Relaxed surfaces of Co3Ni4Si14Al4 (R-3m)

Miller indices refer to the conventional cell with roughly a = 3.8 Å, c = 83.5 Å. A slab's termination, or an adsorbate's site, needn't be the most stable one. Unless it was free, the lattice is the bulk crystal's, which may come from another functional.

A (0001) slab (8 Al, 6 Co, 8 Ni and 28 Si atoms), relaxed in RPBE:
50
Lattice="3.8747 0 0 0 6.7112 0 0 0 39.9209" pbc="T T F"
Si 1.569 3.955 6.702
Si 1.211 1.76 7.619
Si 3.077 0.427 7.959
Si 3.525 4.717 7.986
Si 0.105 2.177 9.752
Si 1.939 5.419 9.773
Co 2.074 0.993 10.14
Co 0.011 4.353 10.377
Si 1.969 3.228 11.143
Si 0.071 6.613 11.098
Si 2.005 1.001 12.612
Si 0.049 4.352 12.71
Ni 1.985 3.213 13.434
Ni 0.069 6.613 13.393
Al 0.052 2.113 14.318
Al 2.003 5.475 14.286
Si 1.995 3.232 15.891
Si 0.064 6.593 15.868
Ni 0.057 2.115 16.698
Ni 2.002 5.471 16.666
Al 1.995 0.99 17.532
Al 0.063 4.358 17.532
Si 1.998 5.472 19.143
Si 0.059 2.114 19.153
Co 1.996 0.999 19.917
Co 0.061 4.351 19.924
Si 1.998 3.234 20.697
Si 0.059 6.589 20.68
Al 1.997 1.001 22.301
Al 0.06 4.342 22.315
Ni 0.06 6.591 23.132
Ni 1.998 3.226 23.185
Si 1.997 5.474 23.94
Si 0.06 2.106 23.975
Al 0.061 6.596 25.515
Al 1.997 3.209 25.566
Ni 1.998 5.486 26.374
Ni 0.06 2.081 26.477
Si 0.06 4.348 27.118
Si 1.997 0.985 27.25
Si 1.998 5.451 28.649
Si 0.059 2.124 28.794
Co 0.062 4.353 29.446
Co 1.992 0.958 29.714
Si 0.056 6.552 30.059
Si 1.999 3.286 30.165
Si 0.088 4.825 31.781
Si 2.014 6.462 31.844
Si 1.998 2.063 32.324
Si 0.061 3.005 33.382

A (0001) slab with H added as an adsorbate (16 Al, 12 Co, 1 H, 16 Ni and 56 Si atoms), relaxed in RPBE with the first 52 atoms held:
101
Lattice="3.8747 6.7112 0 -3.8747 6.7112 0 0 0 39.9209" pbc="T T F"
Si 1.569 3.955 5.452
Si 1.569 10.666 5.452
Si -2.664 8.471 6.369
Si 1.211 8.471 6.369
Si -0.349 4.717 6.736
Si -0.798 7.138 6.709
Si 3.077 7.138 6.709
Si -0.349 11.428 6.736
Si 0.105 2.177 8.502
Si -1.936 5.419 8.523
Si 1.939 5.419 8.523
Si 0.105 8.888 8.502
Co -1.801 7.704 8.89
Co 2.074 7.704 8.89
Co 0.011 4.353 9.127
Co 0.011 11.064 9.127
Si -3.804 6.613 9.848
Si 0.071 6.613 9.848
Si -1.906 9.939 9.893
Si 1.969 9.939 9.893
Si -1.87 7.712 11.362
Si 2.005 7.712 11.362
Si 0.049 4.352 11.46
Si 0.049 11.063 11.46
Ni -3.806 6.613 12.143
Ni 0.069 6.613 12.143
Ni -1.89 9.924 12.184
Ni 1.985 9.924 12.184
Al -1.872 5.475 13.036
Al 2.003 5.475 13.036
Al 0.052 2.113 13.068
Al 0.052 8.824 13.068
Si 0.064 6.593 14.618
Si -1.88 9.944 14.641
Si 1.995 9.944 14.641
Si 0.064 13.304 14.618
Ni 0.057 2.115 15.448
Ni -1.873 5.471 15.416
Ni 2.002 5.471 15.416
Ni 0.057 8.826 15.448
Al 0.063 4.358 16.282
Al -1.879 7.701 16.282
Al 1.995 7.701 16.282
Al 0.063 11.069 16.282
Si 0.059 2.114 17.903
Si -1.877 5.472 17.893
Si 1.998 5.472 17.893
Si 0.059 8.825 17.903
Co 0.061 4.351 18.674
Co -1.878 7.71 18.667
Co 1.996 7.71 18.667
Co 0.061 11.062 18.674
Si 0.059 6.59 19.43
Si 0.059 13.3 19.432
Si -1.877 9.945 19.451
Si 1.998 9.945 19.451
Al 0.061 4.346 21.063
Al -1.877 7.72 21.051
Al 1.999 7.72 21.051
Al 0.061 11.059 21.065
Ni 0.061 6.596 21.879
Ni -1.877 9.944 21.933
Ni 1.999 9.944 21.933
Ni 0.061 13.308 21.885
Si 0.061 2.115 22.731
Si -1.876 5.479 22.694
Si 1.998 5.479 22.694
Si 0.061 8.826 22.727
Al -3.813 6.603 24.268
Al 0.062 6.603 24.263
Al -1.877 9.927 24.312
Al 2 9.927 24.312
Ni -1.872 5.491 25.126
Ni 1.995 5.492 25.125
Ni 0.061 2.092 25.234
Ni 0.061 8.8 25.223
Si 0.061 4.356 25.872
Si 0.062 11.068 25.859
Si -1.876 7.705 25.997
Si 1.999 7.705 25.997
Si -1.875 5.471 27.4
Si 2 5.471 27.4
Si 0.062 8.861 27.532
Si 0.062 2.135 27.55
Co 0.062 4.365 28.214
Co 0.062 11.089 28.186
Co -1.873 7.679 28.473
Co 1.994 7.68 28.473
Si 0.062 6.572 28.769
Si 0.061 13.279 28.807
Si -1.883 3.309 28.896
Si -1.867 10.019 28.895
Si 0.064 4.938 30.545
Si 0.065 11.538 30.529
Si -1.885 6.455 30.602
Si 2.008 6.456 30.602
Si -1.764 8.776 31.007
Si 1.883 8.777 31.007
Si 0.059 2.943 31.833
Si 0.059 9.771 32.201
H 0.058 3.166 33.323

A (0001) slab with S added as an adsorbate (16 Al, 12 Co, 16 Ni, 1 S and 56 Si atoms), relaxed in RPBE with the first 52 atoms held:
101
Lattice="3.8747 6.7112 0 -3.8747 6.7112 0 0 0 39.9209" pbc="T T F"
Si 1.569 3.955 5.452
Si 1.569 10.666 5.452
Si -2.664 8.471 6.369
Si 1.211 8.471 6.369
Si -0.349 4.717 6.736
Si -0.798 7.138 6.709
Si 3.077 7.138 6.709
Si -0.349 11.428 6.736
Si 0.105 2.177 8.502
Si -1.936 5.419 8.523
Si 1.939 5.419 8.523
Si 0.105 8.888 8.502
Co -1.801 7.704 8.89
Co 2.074 7.704 8.89
Co 0.011 4.353 9.127
Co 0.011 11.064 9.127
Si -3.804 6.613 9.848
Si 0.071 6.613 9.848
Si -1.906 9.939 9.893
Si 1.969 9.939 9.893
Si -1.87 7.712 11.362
Si 2.005 7.712 11.362
Si 0.049 4.352 11.46
Si 0.049 11.063 11.46
Ni -3.806 6.613 12.143
Ni 0.069 6.613 12.143
Ni -1.89 9.924 12.184
Ni 1.985 9.924 12.184
Al -1.872 5.475 13.036
Al 2.003 5.475 13.036
Al 0.052 2.113 13.068
Al 0.052 8.824 13.068
Si 0.064 6.593 14.618
Si -1.88 9.944 14.641
Si 1.995 9.944 14.641
Si 0.064 13.304 14.618
Ni 0.057 2.115 15.448
Ni -1.873 5.471 15.416
Ni 2.002 5.471 15.416
Ni 0.057 8.826 15.448
Al 0.063 4.358 16.282
Al -1.879 7.701 16.282
Al 1.995 7.701 16.282
Al 0.063 11.069 16.282
Si 0.059 2.114 17.903
Si -1.877 5.472 17.893
Si 1.998 5.472 17.893
Si 0.059 8.825 17.903
Co 0.061 4.351 18.674
Co -1.878 7.71 18.667
Co 1.996 7.71 18.667
Co 0.061 11.062 18.674
Si 0.06 6.588 19.438
Si 1.998 9.944 19.44
Si 0.059 13.299 19.437
Si -1.877 9.946 19.451
Al 1.999 7.704 21.05
Al 0.068 4.345 21.063
Al -1.875 7.711 21.056
Al 0.057 11.056 21.062
Ni 0.064 6.588 21.894
Ni -1.875 9.939 21.942
Ni 1.999 9.936 21.901
Ni 0.06 13.299 21.894
Si 0.059 2.109 22.719
Si -1.876 5.466 22.689
Si 1.999 5.471 22.715
Si 0.065 8.82 22.719
Al 0.071 6.593 24.277
Al -1.874 9.935 24.319
Al 2 9.922 24.282
Al 0.056 13.304 24.277
Ni -1.874 5.461 25.111
Ni 0.048 2.101 25.209
Ni 2.001 5.487 25.177
Ni 0.079 8.812 25.209
Si 0.066 4.35 25.904
Si -1.874 7.7 25.897
Si 0.061 11.061 25.903
Si 2.001 7.705 26.016
Si -1.873 5.451 27.376
Si 0.089 2.154 27.522
Si 2.002 5.411 27.468
Si 0.04 8.865 27.522
Co -1.872 7.677 28.245
Co 0.048 4.353 28.277
Co 0.08 11.064 28.277
Co 2.002 7.652 28.526
Si -3.77 6.597 28.718
Si 0.025 6.596 28.717
Si -1.873 3.281 28.825
Si -1.873 9.914 29.113
Si -1.875 6.807 30.521
Si -0.078 5.019 30.553
Si 1.999 6.278 30.632
Si 0.201 11.728 30.553
Si 2.003 8.563 30.792
Si -1.873 9.051 31.481
Si -0.291 3.123 31.985
Si 0.421 9.832 31.985
S -1.873 3.433 33.559

A (0001) slab with S added as an adsorbate (16 Al, 12 Co, 16 Ni, 1 S and 56 Si atoms), relaxed in RPBE with the first 52 atoms held:
101
Lattice="3.8747 6.7112 0 -3.8747 6.7112 0 0 0 39.9209" pbc="T T F"
Si 1.569 3.955 5.452
Si 1.569 10.666 5.452
Si -2.664 8.471 6.369
Si 1.211 8.471 6.369
Si -0.349 4.717 6.736
Si -0.798 7.138 6.709
Si 3.077 7.138 6.709
Si -0.349 11.428 6.736
Si 0.105 2.177 8.502
Si -1.936 5.419 8.523
Si 1.939 5.419 8.523
Si 0.105 8.888 8.502
Co -1.801 7.704 8.89
Co 2.074 7.704 8.89
Co 0.011 4.353 9.127
Co 0.011 11.064 9.127
Si -3.804 6.613 9.848
Si 0.071 6.613 9.848
Si -1.906 9.939 9.893
Si 1.969 9.939 9.893
Si -1.87 7.712 11.362
Si 2.005 7.712 11.362
Si 0.049 4.352 11.46
Si 0.049 11.063 11.46
Ni -3.806 6.613 12.143
Ni 0.069 6.613 12.143
Ni -1.89 9.924 12.184
Ni 1.985 9.924 12.184
Al -1.872 5.475 13.036
Al 2.003 5.475 13.036
Al 0.052 2.113 13.068
Al 0.052 8.824 13.068
Si 0.064 6.593 14.618
Si -1.88 9.944 14.641
Si 1.995 9.944 14.641
Si 0.064 13.304 14.618
Ni 0.057 2.115 15.448
Ni -1.873 5.471 15.416
Ni 2.002 5.471 15.416
Ni 0.057 8.826 15.448
Al 0.063 4.358 16.282
Al -1.879 7.701 16.282
Al 1.995 7.701 16.282
Al 0.063 11.069 16.282
Si 0.059 2.114 17.903
Si -1.877 5.472 17.893
Si 1.998 5.472 17.893
Si 0.059 8.825 17.903
Co 0.061 4.351 18.674
Co -1.878 7.71 18.667
Co 1.996 7.71 18.667
Co 0.061 11.062 18.674
Si 0.06 6.589 19.432
Si -1.877 9.944 19.449
Si 1.998 9.944 19.449
Si 0.06 13.299 19.435
Al 0.062 4.341 21.062
Al -1.876 7.71 21.053
Al 2 7.71 21.053
Al 0.062 11.055 21.064
Ni 0.062 6.588 21.885
Ni -1.876 9.937 21.927
Ni 2 9.937 21.927
Ni 0.062 13.3 21.893
Si 0.062 2.109 22.728
Si -1.876 5.469 22.697
Si 1.999 5.47 22.697
Si 0.062 8.82 22.722
Al 0.062 6.595 24.27
Al -1.875 9.924 24.308
Al 1.999 9.924 24.308
Al 0.062 13.307 24.276
Ni -1.873 5.482 25.131
Ni 1.997 5.482 25.131
Ni 0.062 2.093 25.221
Ni 0.062 8.799 25.212
Si 0.062 4.349 25.885
Si 0.062 11.058 25.873
Si -1.875 7.701 25.99
Si 1.999 7.701 25.99
Si -1.873 5.456 27.409
Si 1.999 5.456 27.409
Si 0.063 2.127 27.543
Si 0.063 8.85 27.529
Co 0.063 4.348 28.226
Co 0.063 11.074 28.205
Co -1.869 7.673 28.43
Co 1.995 7.673 28.431
Si 0.063 6.563 28.781
Si 0.063 13.277 28.806
Si -1.875 3.281 28.91
Si -1.874 9.992 28.91
Si 0.062 11.555 30.544
Si 0.061 4.927 30.563
Si -1.878 6.491 30.581
Si 2.002 6.489 30.581
Si -1.781 8.794 31.046
Si 1.905 8.793 31.045
Si 0.062 2.959 32.009
Si 0.063 9.777 32.214
S 0.059 3.103 34.016

A (0001) slab (16 Al, 12 Co, 16 Ni and 56 Si atoms), relaxed in RPBE with the first 52 atoms held:
100
Lattice="3.8747 6.7112 0 -3.8747 6.7112 0 0 0 39.9209" pbc="T T F"
Si 1.569 3.955 5.452
Si 1.569 10.666 5.452
Si -2.664 8.471 6.369
Si 1.211 8.471 6.369
Si -0.349 4.717 6.736
Si -0.798 7.138 6.709
Si 3.077 7.138 6.709
Si -0.349 11.428 6.736
Si 0.105 2.177 8.502
Si -1.936 5.419 8.523
Si 1.939 5.419 8.523
Si 0.105 8.888 8.502
Co -1.801 7.704 8.89
Co 2.074 7.704 8.89
Co 0.011 4.353 9.127
Co 0.011 11.064 9.127
Si -3.804 6.613 9.848
Si 0.071 6.613 9.848
Si -1.906 9.939 9.893
Si 1.969 9.939 9.893
Si -1.87 7.712 11.362
Si 2.005 7.712 11.362
Si 0.049 4.352 11.46
Si 0.049 11.063 11.46
Ni -3.806 6.613 12.143
Ni 0.069 6.613 12.143
Ni -1.89 9.924 12.184
Ni 1.985 9.924 12.184
Al -1.872 5.475 13.036
Al 2.003 5.475 13.036
Al 0.052 2.113 13.068
Al 0.052 8.824 13.068
Si 0.064 6.593 14.618
Si -1.88 9.944 14.641
Si 1.995 9.944 14.641
Si 0.064 13.304 14.618
Ni 0.057 2.115 15.448
Ni -1.873 5.471 15.416
Ni 2.002 5.471 15.416
Ni 0.057 8.826 15.448
Al 0.063 4.358 16.282
Al -1.879 7.701 16.282
Al 1.995 7.701 16.282
Al 0.063 11.069 16.282
Si 0.059 2.114 17.903
Si -1.877 5.472 17.893
Si 1.998 5.472 17.893
Si 0.059 8.825 17.903
Co 0.061 4.351 18.674
Co -1.878 7.71 18.667
Co 1.996 7.71 18.667
Co 0.061 11.062 18.674
Si 0.06 6.588 19.433
Si 0.06 13.3 19.433
Si -1.877 9.944 19.452
Si 1.998 9.944 19.451
Al 0.063 4.337 21.065
Al -1.875 7.709 21.051
Al 2 7.709 21.051
Al 0.062 11.048 21.065
Ni 0.063 6.586 21.884
Ni -1.875 9.933 21.935
Ni 2 9.933 21.934
Ni 0.062 13.297 21.884
Si 0.062 2.102 22.726
Si -1.875 5.467 22.693
Si 1.999 5.467 22.694
Si 0.062 8.814 22.726
Al 0.064 6.59 24.268
Al -1.874 9.912 24.316
Al 2.001 9.912 24.315
Al 0.063 13.301 24.268
Ni -1.874 5.478 25.121
Ni 2.001 5.478 25.126
Ni 0.062 2.075 25.227
Ni 0.064 8.787 25.227
Si 0.063 4.341 25.871
Si 0.064 11.053 25.871
Si -1.874 7.69 26.002
Si 2.001 7.689 26.005
Si -1.873 5.45 27.401
Si 2.001 5.441 27.405
Si 0.061 2.12 27.545
Si 0.067 8.831 27.545
Co 0.059 4.348 28.198
Co 0.069 11.06 28.197
Co -1.873 7.669 28.452
Co 2.002 7.657 28.462
Si 0.06 6.548 28.816
Si 0.069 13.26 28.816
Si -1.874 3.276 28.926
Si -1.873 9.998 28.924
Si 0.062 4.817 30.529
Si 0.059 11.526 30.528
Si -1.876 6.47 30.594
Si 2 6.452 30.593
Si -1.874 8.785 31.075
Si 2.001 8.767 31.083
Si 0.062 3.005 32.137
Si 0.065 9.716 32.137
